Relaxed surfaces of CdHgSe2 (P-421m)

Miller indices refer to the conventional cell with roughly a = 6.1 Å, c = 6.0 Å. A slab's termination, or an adsorbate's site, needn't be the most stable one. Unless it was free, the lattice is the bulk crystal's, which may come from another functional.

A (110) slab (6 Cd, 6 Hg and 12 Se atoms), relaxed in r2SCAN+rVV10 with the first 8 atoms held:
24
Lattice="6.0685 0 0 0 8.5746 0 0 0 25.3843" pbc="T T F"
Se 1.55 6.431 11.477
Cd 0 0 11.763
Cd 0 4.287 11.763
Se 1.55 2.144 12.049
Hg 3.813 2.144 13.907
Se 4.518 4.573 13.907
Hg 2.255 6.431 13.907
Se 4.518 8.289 13.907
Se 1.729 2.144 7.192
Se 1.64 6.431 7.192
Cd 0.442 0.012 7.954
Cd 0.442 4.275 7.954
Hg 3.367 6.431 9.201
Se 4.532 0.163 9.612
Se 4.532 4.125 9.612
Hg 2.484 2.144 9.662
Se 1.406 2.144 15.649
Cd 6 0.004 16.141
Cd 6 4.283 16.141
Se 1.511 6.431 16.329
Hg 3.178 2.144 17.448
Hg 3.818 6.431 17.913
Se 4.649 0.194 18.408
Se 4.649 4.093 18.408

A (101) slab (6 Cd, 6 Hg and 12 Se atoms), relaxed in r2SCAN+rVV10:
24
Lattice="6.0632 0 0 0 8.5784 0 0 0 25.4362" pbc="T T F"
Se 1.334 6.509 6.996
Se 1.594 2.19 7.107
Cd 0.326 4.292 7.93
Hg 0.269 0.17 7.989
Hg 3.041 6.163 8.853
Cd 2.95 2.146 9.367
Se 4.347 8.481 9.615
Se 4.534 4.253 9.726
Se 1.255 2.307 11.466
Se 1.607 6.534 11.451
Cd 6.006 0.002 11.726
Hg 6.002 4.783 12.222
Hg 2.97 1.667 13.214
Cd 2.975 6.448 13.71
Se 4.286 4.144 13.97
Se 4.638 8.495 13.985
Se 1.502 2.197 15.71
Se 1.315 6.548 15.821
Cd 5.981 4.304 16.069
Hg 0.009 0.288 16.583
Hg 3.3 6.281 17.447
Cd 3.357 2.159 17.506
Se 4.626 4.261 18.33
Se 4.366 8.52 18.44

A (001) slab (6 Cd, 6 Hg and 12 Se atoms), relaxed in r2SCAN+rVV10:
24
Lattice="6.0632 0 0 0 6.0632 0 0 0 31.0271" pbc="T T F"
Hg 3.032 0 7.677
Se 1.296 1.736 7.819
Se 4.767 4.328 7.819
Cd 0 0 9.418
Cd 3.032 3.032 9.418
Se 4.349 1.317 10.987
Se 1.714 4.746 10.987
Hg 0 3.032 11.704
Hg 3.032 0 13.248
Se 1.315 1.717 13.963
Se 4.748 4.346 13.963
Cd 0 0 15.514
Cd 3.032 3.032 15.514
Se 4.346 1.315 17.064
Se 1.717 4.748 17.064
Hg 0 3.032 17.779
Hg 3.032 0 19.323
Se 1.317 1.714 20.04
Se 4.746 4.349 20.04
Cd 0 0 21.61
Cd 3.032 3.032 21.61
Se 4.328 1.296 23.208
Se 1.736 4.767 23.208
Hg 0 3.032 23.35

A (211) slab (10 Cd, 10 Hg and 20 Se atoms), relaxed in r2SCAN+rVV10 with the first 16 atoms held:
40
Lattice="8.5784 0 0 -0.0075 10.5048 0 0 0 26.1561" pbc="T T F"
Se 2.304 6.345 11.125
Cd 6.428 3.504 11.221
Hg 1.588 3.954 11.539
Se 6.546 6.15 11.483
Hg 0.54 10.058 12.141
Se 4.117 2.648 12.225
Cd 4.285 0.003 12.459
Se 8.453 2.376 12.528
Se 6.589 9.847 13.601
Cd 2.135 7.007 13.697
Hg 5.873 7.456 14.015
Se 2.253 9.652 13.958
Hg 4.833 3.056 14.617
Se 8.403 6.151 14.701
Cd 8.571 3.506 14.935
Se 4.161 5.879 15.004
Se 4.043 6.143 7.297
Se 8.416 6.235 7.352
Cd 6.189 4.795 7.588
Hg 1.572 4.543 7.932
Se 7.138 2.667 8.732
Se 2.862 2.691 8.968
Hg 5.509 0.852 9.201
Cd 1.754 0.441 9.28
Hg 4.778 6.545 9.677
Se 8.187 9.649 9.811
Cd 8.571 6.999 9.9
Se 3.982 9.534 9.963
Se 2.276 2.476 15.862
Cd 6.362 10.093 16.195
Se 6.599 2.414 16.353
Hg 1.977 10.344 16.798
Hg 0.003 7.12 17.187
Cd 2.242 4.323 17.472
Cd 4.145 7.179 17.502
Se 4.294 9.774 17.689
Hg 6.376 4.4 17.791
Se 8.343 9.678 17.804
Se 2.001 6.317 18.848
Se 6.355 6.525 18.9

A (211) slab (10 Cd, 10 Hg and 20 Se atoms), relaxed in r2SCAN+rVV10 with the first 12 atoms held:
40
Lattice="8.5784 0 0 -0.0075 10.5048 0 0 0 27.0613" pbc="T T F"
Hg 4.833 3.056 12.058
Se 8.403 6.151 12.141
Cd 8.571 3.506 12.375
Se 4.161 5.879 12.444
Se 2.304 2.845 13.517
Cd 6.428 0.005 13.613
Hg 1.588 0.454 13.931
Se 6.546 2.65 13.874
Hg 0.54 6.559 14.533
Se 4.11 9.654 14.617
Cd 4.278 7.008 14.851
Se 8.446 9.382 14.92
Se 8.356 9.739 7.087
Cd 8.358 7.337 7.98
Se 6.096 6.224 8.547
Se 2.21 6.363 8.483
Cd 6.354 3.799 9.235
Hg 1.339 4.18 9.204
Hg 0.88 10.015 9.24
Se 4.038 2.604 9.649
Se 8.408 2.357 9.96
Cd 4.453 0.16 10.483
Hg 5.907 7.232 11.044
Cd 2.166 6.976 11.091
Se 6.721 9.712 11.091
Se 2.21 9.649 11.341
Se 6.563 6.169 15.924
Cd 2.318 3.422 16.091
Hg 5.754 3.787 16.428
Se 2.243 6.113 16.382
Se 8.459 2.461 16.777
Hg 4.516 10.321 17.074
Cd 0.01 10.369 17.443
Se 4.095 2.476 17.739
Cd 6.769 7.356 18.199
Hg 8.506 4.111 18.567
Se 2.277 9.905 18.709
Hg 1.434 7.589 18.802
Se 6.401 9.773 18.822
Se 8.33 6.075 20.029

A (211) slab (16 Cd, 16 Hg and 32 Se atoms), relaxed in r2SCAN+rVV10 with the first 10 atoms held:
64
Lattice="8.5784 0 0 -0.0075 10.5048 0 0 0 34.4882" pbc="T T F"
Se 6.589 6.348 15.993
Cd 2.135 3.507 16.089
Hg 5.873 3.957 16.407
Se 2.253 6.153 16.35
Hg 4.825 10.061 17.009
Se 8.403 2.651 17.093
Cd 8.571 0.006 17.327
Se 4.161 2.38 17.396
Se 2.296 9.85 18.468
Cd 6.421 7.01 18.564
Se 8.369 9.797 7.099
Cd 8.399 7.376 7.928
Se 6.129 6.231 8.445
Se 2.222 6.374 8.459
Cd 6.299 3.819 9.25
Hg 1.296 4.217 9.208
Hg 0.874 10.082 9.263
Se 3.981 2.681 9.665
Se 8.364 2.407 9.979
Cd 4.448 0.279 10.512
Hg 6.036 7.27 10.881
Cd 2.161 7.018 11.049
Se 6.717 9.782 11.044
Se 2.222 9.687 11.352
Hg 4.55 3.337 12.145
Se 8.435 6.174 12.132
Cd 8.416 3.527 12.429
Se 4.227 6.053 12.38
Se 2.165 2.851 13.527
Cd 6.39 10.463 13.567
Se 6.382 2.626 13.826
Hg 1.557 0.421 13.921
Hg 0.532 6.601 14.539
Se 4.075 9.664 14.627
Cd 4.289 7.025 14.846
Se 8.404 9.38 14.936
Hg 1.703 7.399 18.847
Se 6.542 9.645 18.818
Hg 0.207 3.244 19.54
Se 4.146 6.173 19.622
Cd 4.35 3.56 19.775
Se 8.45 5.988 19.926
Se 6.527 2.714 21.002
Se 2.211 2.608 21.051
Cd 2.106 10.444 21.052
Hg 6.138 0.155 21.416
Hg 4.23 6.848 22.131
Cd 8.52 7.109 22.355
Se 8.492 9.725 22.355
Se 4.105 9.533 22.549
Hg 1.529 3.28 23.445
Se 2.06 6.049 23.527
Se 6.383 6.03 23.519
Cd 6.568 3.324 23.564
Se 4.155 2.438 24.338
Hg 8.545 0.029 24.931
Se 8.442 2.728 25.245
Cd 4.182 10.418 25.185
Hg 5.985 7.448 25.63
Cd 2.466 7.368 25.719
Hg 4.157 4.204 26.036
Se 1.99 9.75 26.433
Se 6.414 9.792 26.412
Se 4.205 6.239 27.377

A (103) slab (12 Cd, 12 Hg and 24 Se atoms), relaxed in r2SCAN+rVV10 with the first 24 atoms held:
48
Lattice="6.0632 0 0 0 19.1752 0 0 0 27.2931" pbc="T T F"
Hg 3.032 2.634 10.509
Se 1.718 7.856 11.152
Cd 3.032 12.468 11.248
Se 1.314 17.465 11.216
Se 4.345 4.596 12.24
Cd 0 9.593 12.207
Se 4.75 14.205 12.303
Hg 3.032 16.058 12.428
Hg 0 0.252 12.947
Se 1.718 2.104 13.071
Se 1.314 11.713 13.134
Cd 3.032 6.717 13.167
Cd 0 3.841 14.126
Se 4.75 8.454 14.222
Se 4.345 18.02 14.159
Hg 3.032 10.306 14.347
Hg 0 13.675 14.865
Se 1.718 15.528 14.99
Cd 3.032 0.965 15.086
Se 1.314 5.961 15.053
Cd 0 17.265 16.045
Se 4.75 2.702 16.141
Se 4.345 12.269 16.078
Hg 0 7.924 16.784
Se 1.696 0.155 7.268
Hg 6.051 17.605 7.651
Se 4.343 15.972 8.311
Cd 0.412 1.797 8.904
Se 1.433 4.114 9.205
Se 1.743 13.596 9.165
Cd 3.025 18.079 9.268
Hg 0 11.903 9.581
Se 4.32 10.32 10.277
Cd 0.022 15.315 10.286
Se 4.665 0.69 10.403
Hg 0.236 5.807 11.141
Hg 3.268 4.75 16.152
Se 1.634 9.867 16.89
Se 1.289 0.238 17.016
Cd 3.054 14.418 17.007
Hg 3.032 17.83 17.713
Cd 6.056 11.654 18.025
Se 4.465 6.444 18.088
Se 4.775 16.137 18.128
Cd 3.443 8.761 18.389
Se 1.311 13.761 18.982
Hg 3.02 12.128 19.642
Se 4.728 10.402 20.025
